Relaxed structures: Pnma TiSi(110) on P3121 GaAsO4(01-12)

2 cells of TiSi(110) on 1 of GaAsO4(01-12), with [001] along [2-1-10]; the film is strained by −1.2% and −4.2% in the plane and +1.3% along its normal. The learned potential PET-MAD placed the film on the substrate, for up to three pairs of terminations. DFT then relaxed up to 6 Å on each side of the interface, with the rest of the substrate held and the rest of the film rigid, and the same atoms of each slab alone.

The interface (18 As, 18 Ga, 72 O, 32 Si and 32 Ti atoms), relaxed in r2SCAN+rVV10:
172
Lattice="4.9258 0 0 0 14.2574 0 0 0 46.08" pbc="T T F"
O 3.5 9.54 6.712
O 4.348 3.028 6.916
O 1.82 7.431 7.413
O 4.255 0.207 7.457
O 1.969 4.442 7.893
As 2.764 8.754 7.905
As 3.611 4.113 8.029
O 2.089 12.904 8.029
O 4.353 5.613 8.051
Ga 4.755 1.777 8.263
O 4.473 11.758 8.347
Ga 1.178 6.071 8.379
As 3.688 13.233 8.437
Ga 1.285 11.439 8.738
O 1.647 9.729 8.848
O 3.76 8.214 9.212
O 3.791 2.99 9.333
O 1.172 1.303 9.441
O 3.817 13.797 10.03
O 1.324 6.549 10.16
O 1.691 11.88 10.752
O 4.203 4.917 10.903
Ga 3.58 8.741 10.924
As 1.05 1.697 11.101
O 4.439 10.4 11.265
O 1.795 3.166 11.399
As 0.291 6.144 11.421
Ga 2.761 13.332 11.429
O 1.924 9.167 11.609
O 4.407 1.822 11.686
Ga 3.562 3.468 11.795
As 1.092 10.605 11.785
O 1.708 0.421 12.003
O 4.231 7.393 11.989
O 1.287 5.69 12.693
O 3.792 12.87 12.847
O 1.329 11.101 13.389
O 3.75 4.023 13.543
O 1.768 2.32 14.246
O 4.171 9.292 14.233
Ga 1.099 6.245 14.44
As 3.555 13.366 14.451
O 4.292 0.614 14.703
As 2.742 3.58 14.827
O 1.931 7.856 14.774
Ga 0.264 10.709 14.827
O 1.931 13.562 14.879
O 4.292 6.546 14.951
Ga 1.099 0.915 15.213
As 3.555 8.052 15.203
O 1.768 4.84 15.407
O 4.171 12.126 15.421
O 3.75 3.137 16.11
O 1.329 10.317 16.265
O 3.792 8.548 16.806
O 1.287 1.47 16.961
O 1.708 6.739 17.65
O 4.231 14.025 17.664
Ga 3.562 3.692 17.858
As 1.092 10.813 17.869
O 1.829 12.319 18.12
As 0.279 1.027 18.244
O 4.394 5.303 18.192
Ga 2.727 8.156 18.244
O 4.394 11.009 18.297
O 1.829 3.994 18.368
As 1.092 5.499 18.62
Ga 3.562 12.62 18.631
O 4.231 2.288 18.825
O 1.708 9.573 18.838
O 1.287 0.585 19.528
O 3.792 7.764 19.683
O 1.329 5.995 20.224
O 3.75 13.175 20.379
O 4.171 4.187 21.068
O 1.768 11.472 21.082
Ga 1.126 1.175 21.282
As 3.541 8.264 21.271
Ga 0.215 5.624 21.615
O 1.908 8.451 21.606
O 4.267 9.763 21.579
O 1.963 2.754 21.724
As 2.743 12.734 21.66
O 4.324 1.487 21.791
Ga 1.099 10.038 22.006
As 3.592 2.978 22.094
O 4.171 7.055 22.244
O 1.806 14.01 22.205
O 1.426 5.429 22.963
O 3.651 12.257 23.002
O 3.953 3.623 23.61
O 1.347 10.244 23.823
O 0.247 0.128 24.418
As 1.101 5.928 24.524
Ga 3.898 13.116 24.62
O 2.397 1.716 24.71
O 1.902 7.346 24.917
O 4.42 6.022 25.018
O 4.013 8.97 24.974
As 0.341 10.043 25.141
Ga 3.239 3.287 25.287
O 1.632 4.577 25.466
O 4.803 11.692 25.52
As 1.379 0.654 25.62
O 2.518 13.475 25.795
Ga 3.476 7.416 26.02
O 1.19 9.897 26.62
O 1.901 2.933 27.346
Ti 0.735 4.562 27.309
Ti 0.829 11.773 27.415
Si 3.273 3.935 27.759
Si 3.319 11.071 27.966
Si 0.69 7.013 28.06
Si 0.695 14.226 28.073
Ti 3.119 13.525 28.486
Ti 3.106 6.418 28.561
Ti 1.805 9.181 28.731
Ti 1.845 2.079 29.111
Si 4.248 1.377 29.304
Si 4.248 8.561 29.267
Si 1.768 4.492 29.736
Si 1.845 11.546 29.731
Ti 4.283 3.741 30.15
Ti 4.367 10.918 30.23
Ti 0.646 6.511 30.66
Ti 0.655 13.593 30.692
Si 3.184 5.811 31.046
Si 3.184 12.952 31.055
Si 0.753 8.905 31.234
Si 0.669 1.737 31.329
Ti 3.097 1.077 31.742
Ti 3.149 8.203 31.71
Ti 1.846 3.798 32.215
Ti 1.883 10.926 32.226
Si 4.242 3.122 32.647
Si 4.275 10.232 32.653
Si 1.797 6.205 32.935
Si 1.795 13.325 32.949
Ti 4.324 5.515 33.356
Ti 4.324 12.644 33.356
Ti 0.669 1.136 33.83
Ti 0.669 8.265 33.83
Si 3.204 0.431 34.257
Si 3.204 7.559 34.257
Si 0.74 3.52 34.516
Si 0.74 10.649 34.516
Ti 3.132 2.83 34.924
Ti 3.132 9.958 34.924
Ti 1.861 5.556 35.446
Ti 1.861 12.685 35.446
Si 4.287 4.878 35.841
Si 4.287 12.007 35.841
Si 1.77 0.803 36.088
Si 1.77 7.932 36.088
Ti 4.319 0.106 36.568
Ti 4.319 7.234 36.568
Ti 0.641 2.846 36.987
Ti 0.641 9.975 36.987
Si 3.151 2.17 37.385
Si 3.151 9.299 37.385
Si 0.699 5.16 37.922
Si 0.699 12.288 37.922
Ti 3.12 4.551 38.042
Ti 3.12 11.679 38.042
Ti 1.865 0.173 38.524
Ti 1.865 7.302 38.524
Si 4.255 6.557 39.2
Si 4.255 13.686 39.2
Si 1.915 2.632 39.38
Si 1.915 9.761 39.38
Ti 4.389 1.879 39.488
Ti 4.389 9.007 39.488

The strained slab of Pnma TiSi(110) alone (32 Si and 32 Ti atoms), relaxed in r2SCAN+rVV10:
64
Lattice="4.9258 0 0 0 14.2574 0 0 0 25.6" pbc="T T F"
Ti 0.669 4.725 6.878
Ti 0.669 11.854 6.878
Si 3.141 3.943 6.98
Si 3.141 11.071 6.98
Si 0.837 0.036 7.174
Si 0.837 7.165 7.174
Ti 3.204 6.4 7.829
Ti 3.204 13.529 7.829
Ti 1.955 2.042 8.316
Ti 1.954 9.171 8.316
Si 4.368 1.414 8.456
Si 4.368 8.543 8.455
Si 1.921 4.428 8.979
Si 1.921 11.557 8.98
Ti 4.429 3.759 9.354
Ti 4.429 10.888 9.354
Ti 0.747 6.48 9.819
Ti 0.747 13.608 9.819
Si 3.284 5.8 10.29
Si 3.284 12.929 10.291
Si 0.772 1.73 10.529
Si 0.772 8.859 10.529
Ti 3.195 1.062 10.939
Ti 3.195 8.19 10.939
Ti 1.934 3.779 11.442
Ti 1.934 10.908 11.442
Si 4.329 3.1 11.85
Si 4.329 10.228 11.851
Si 1.862 6.186 12.144
Si 1.862 13.314 12.144
Ti 4.397 5.491 12.567
Ti 4.397 12.62 12.567
Ti 0.741 1.112 13.042
Ti 0.741 8.241 13.042
Si 3.277 0.407 13.468
Si 3.277 7.535 13.468
Si 0.812 3.496 13.728
Si 0.812 10.625 13.728
Ti 3.204 2.806 14.136
Ti 3.204 9.934 14.136
Ti 1.933 5.532 14.658
Ti 1.933 12.661 14.658
Si 4.36 4.854 15.053
Si 4.36 11.983 15.053
Si 1.842 0.779 15.3
Si 1.842 7.908 15.3
Ti 4.391 0.082 15.78
Ti 4.391 7.21 15.78
Ti 0.713 2.822 16.199
Ti 0.713 9.951 16.199
Si 3.223 2.146 16.597
Si 3.223 9.275 16.597
Si 0.771 5.136 17.133
Si 0.771 12.264 17.133
Ti 3.192 4.527 17.254
Ti 3.192 11.655 17.254
Ti 1.938 0.149 17.735
Ti 1.938 7.278 17.735
Si 4.327 6.533 18.412
Si 4.327 13.662 18.412
Si 1.988 2.608 18.591
Si 1.988 9.737 18.591
Ti 4.462 1.855 18.7
Ti 4.462 8.983 18.7

The interface (18 As, 18 Ga, 72 O, 32 Si and 32 Ti atoms), relaxed in r2SCAN+rVV10:
172
Lattice="4.9258 0 0 0 14.2574 0 0 0 48" pbc="T T F"
O 3.5 9.54 7.285
O 4.348 3.028 7.488
O 4.255 0.207 8.029
O 1.82 7.431 7.985
O 1.969 4.442 8.465
As 2.764 8.754 8.477
As 3.611 4.113 8.601
O 4.353 5.613 8.623
O 2.089 12.904 8.601
Ga 4.755 1.777 8.835
O 4.473 11.758 8.919
Ga 1.178 6.071 8.951
As 3.688 13.233 9.008
Ga 1.285 11.439 9.31
O 1.647 9.729 9.42
O 3.76 8.214 9.784
O 3.791 2.99 9.905
O 1.172 1.303 10.013
O 3.817 13.797 10.602
O 1.324 6.549 10.732
O 1.691 11.88 11.324
O 4.203 4.917 11.476
Ga 3.58 8.741 11.496
As 1.05 1.697 11.673
O 4.439 10.4 11.837
O 1.795 3.166 11.971
As 0.291 6.144 11.993
Ga 2.761 13.332 12.001
O 1.924 9.167 12.181
O 4.407 1.822 12.259
Ga 3.562 3.468 12.367
As 1.092 10.605 12.357
O 1.708 0.421 12.575
O 4.231 7.393 12.561
O 1.287 5.69 13.265
O 3.792 12.87 13.419
O 1.329 11.101 13.961
O 3.75 4.023 14.115
O 1.768 2.32 14.818
O 4.171 9.292 14.805
Ga 1.099 6.245 15.012
As 3.555 13.366 15.023
O 4.292 0.614 15.275
O 1.931 7.856 15.346
As 2.742 3.58 15.399
Ga 0.264 10.709 15.399
O 4.292 6.546 15.523
O 1.931 13.562 15.451
Ga 1.099 0.915 15.785
As 3.555 8.052 15.775
O 1.768 4.84 15.979
O 4.171 12.126 15.993
O 3.75 3.137 16.682
O 1.329 10.317 16.837
O 3.792 8.548 17.378
O 1.287 1.47 17.533
O 1.708 6.739 18.223
O 4.231 14.025 18.236
Ga 3.562 3.692 18.43
As 1.092 10.813 18.441
O 1.829 12.319 18.692
As 0.279 1.027 18.817
O 4.394 5.303 18.764
Ga 2.727 8.156 18.817
O 1.829 3.994 18.941
O 4.394 11.009 18.869
As 1.092 5.499 19.192
Ga 3.562 12.62 19.203
O 4.231 2.288 19.397
O 1.708 9.573 19.411
O 1.287 0.585 20.1
O 3.792 7.764 20.255
O 1.329 5.995 20.796
O 3.75 13.175 20.951
O 4.171 4.187 21.64
O 1.768 11.472 21.654
Ga 1.108 1.184 21.834
As 3.573 8.273 21.845
O 4.319 9.77 22.061
O 1.977 2.754 22.181
Ga 0.248 5.608 22.207
As 2.733 12.738 22.209
O 1.955 8.47 22.253
O 4.349 1.503 22.469
Ga 1.111 10.055 22.602
As 3.564 2.991 22.693
O 4.197 7.043 22.805
O 1.792 14.018 22.776
O 3.808 12.287 23.429
O 1.257 5.13 23.645
O 3.704 3.482 24.303
O 1.289 10.587 24.355
O 4.084 9.013 24.932
O 1.674 1.802 25.211
As 1.051 5.813 25.171
O 1.795 7.324 25.204
Ga 3.678 12.843 25.151
O 1.896 13.146 25.425
O 4.362 6.016 25.598
As 0.211 10.156 25.572
O 4.471 0.176 25.657
As 1.209 0.348 25.88
Ga 2.801 3.202 25.93
Ga 3.458 7.598 25.97
O 4.299 11.493 26.191
O 1.741 4.746 26.29
O 1.079 9.592 26.893
O 1.62 0.39 27.547
Si 3.591 2.897 28.243
Si 3.265 8.204 28.239
Ti 0.821 8.936 28.655
Ti 0.804 1.685 28.835
Ti 2.088 6.107 29.159
Ti 1.925 13.38 29.165
Si 4.625 6.732 29.372
Si 4.405 13.935 29.518
Si 2.069 10.952 29.732
Si 2.01 3.742 29.766
Ti 4.48 4.411 30.242
Ti 4.493 11.576 30.33
Ti 3.209 1.695 30.716
Ti 3.281 8.88 30.686
Si 0.743 9.551 31.133
Si 0.679 2.415 31.214
Si 3.22 6.459 31.4
Si 3.144 13.564 31.437
Ti 0.742 0.005 31.833
Ti 0.805 7.138 31.8
Ti 2.077 4.389 32.306
Ti 2.032 11.522 32.324
Si 4.596 5.089 32.741
Si 4.567 12.216 32.776
Si 2.117 1.983 33.028
Si 2.118 9.111 33.012
Ti 4.509 9.812 33.432
Ti 4.5 2.687 33.464
Ti 3.227 7.052 33.926
Ti 3.227 14.181 33.926
Si 0.693 0.63 34.353
Si 0.693 7.759 34.353
Si 3.157 4.683 34.63
Si 3.157 11.812 34.63
Ti 0.767 5.391 35.057
Ti 0.767 12.519 35.057
Ti 2.04 2.633 35.512
Ti 2.04 9.762 35.512
Si 4.578 3.334 35.936
Si 4.578 10.462 35.936
Si 2.123 0.253 36.205
Si 2.123 7.381 36.205
Ti 4.511 0.954 36.67
Ti 4.511 8.083 36.67
Ti 3.238 5.337 37.139
Ti 3.238 12.466 37.139
Si 0.737 6.029 37.519
Si 0.737 13.158 37.519
Si 3.177 2.941 37.801
Si 3.177 10.069 37.801
Ti 0.776 3.654 38.222
Ti 0.776 10.783 38.222
Ti 2.015 0.93 38.648
Ti 2.015 8.059 38.648
Si 4.524 1.633 39.283
Si 4.524 8.761 39.283
Si 2.015 5.759 39.604
Si 2.015 12.887 39.604
Ti 4.449 6.317 39.683
Ti 4.449 13.445 39.683
Ti 3.2 3.669 40.187
Ti 3.2 10.797 40.187
Si 0.734 4.204 40.803
Si 0.734 11.333 40.803

The strained slab of Pnma TiSi(110) alone (32 Si and 32 Ti atoms), relaxed in r2SCAN+rVV10:
64
Lattice="4.9258 0 0 0 14.2574 0 0 0 25.92" pbc="T T F"
Si 3.175 1.165 6.633
Si 3.176 8.294 6.633
Ti 0.727 1.716 7.238
Ti 0.727 8.845 7.238
Ti 1.967 6.185 7.73
Ti 1.967 13.313 7.73
Si 4.469 6.744 7.819
Si 4.469 13.873 7.818
Si 2.068 3.749 8.152
Si 2.068 10.877 8.152
Ti 4.486 4.449 8.784
Ti 4.485 11.578 8.784
Ti 3.245 1.721 9.199
Ti 3.245 8.849 9.199
Si 0.714 2.432 9.627
Si 0.714 9.561 9.627
Si 3.185 6.46 9.905
Si 3.185 13.589 9.905
Ti 0.762 0.029 10.283
Ti 0.762 7.157 10.283
Ti 2.033 4.413 10.774
Ti 2.033 11.542 10.774
Si 4.569 5.115 11.242
Si 4.569 12.243 11.242
Si 2.098 2.008 11.492
Si 2.098 9.137 11.492
Ti 4.488 2.711 11.909
Ti 4.488 9.839 11.909
Ti 3.212 7.083 12.397
Ti 3.212 14.212 12.397
Si 0.678 0.661 12.824
Si 0.678 7.79 12.824
Si 3.142 4.715 13.101
Si 3.142 11.843 13.101
Ti 0.752 5.422 13.527
Ti 0.752 12.551 13.527
Ti 2.026 2.664 13.983
Ti 2.026 9.793 13.983
Si 4.563 3.365 14.406
Si 4.563 10.493 14.406
Si 2.108 0.284 14.676
Si 2.108 7.413 14.676
Ti 4.496 0.985 15.141
Ti 4.496 8.114 15.141
Ti 3.223 5.368 15.61
Ti 3.223 12.497 15.61
Si 0.722 6.06 15.99
Si 0.722 13.189 15.99
Si 3.162 2.972 16.272
Si 3.162 10.101 16.272
Ti 0.761 3.685 16.692
Ti 0.761 10.814 16.692
Ti 2.001 0.961 17.119
Ti 2.001 8.09 17.119
Si 4.509 1.664 17.754
Si 4.509 8.792 17.754
Si 2 5.79 18.075
Si 2 12.918 18.075
Ti 4.435 6.348 18.154
Ti 4.435 13.476 18.154
Ti 3.185 3.7 18.658
Ti 3.185 10.828 18.658
Si 0.719 4.235 19.273
Si 0.719 11.364 19.273
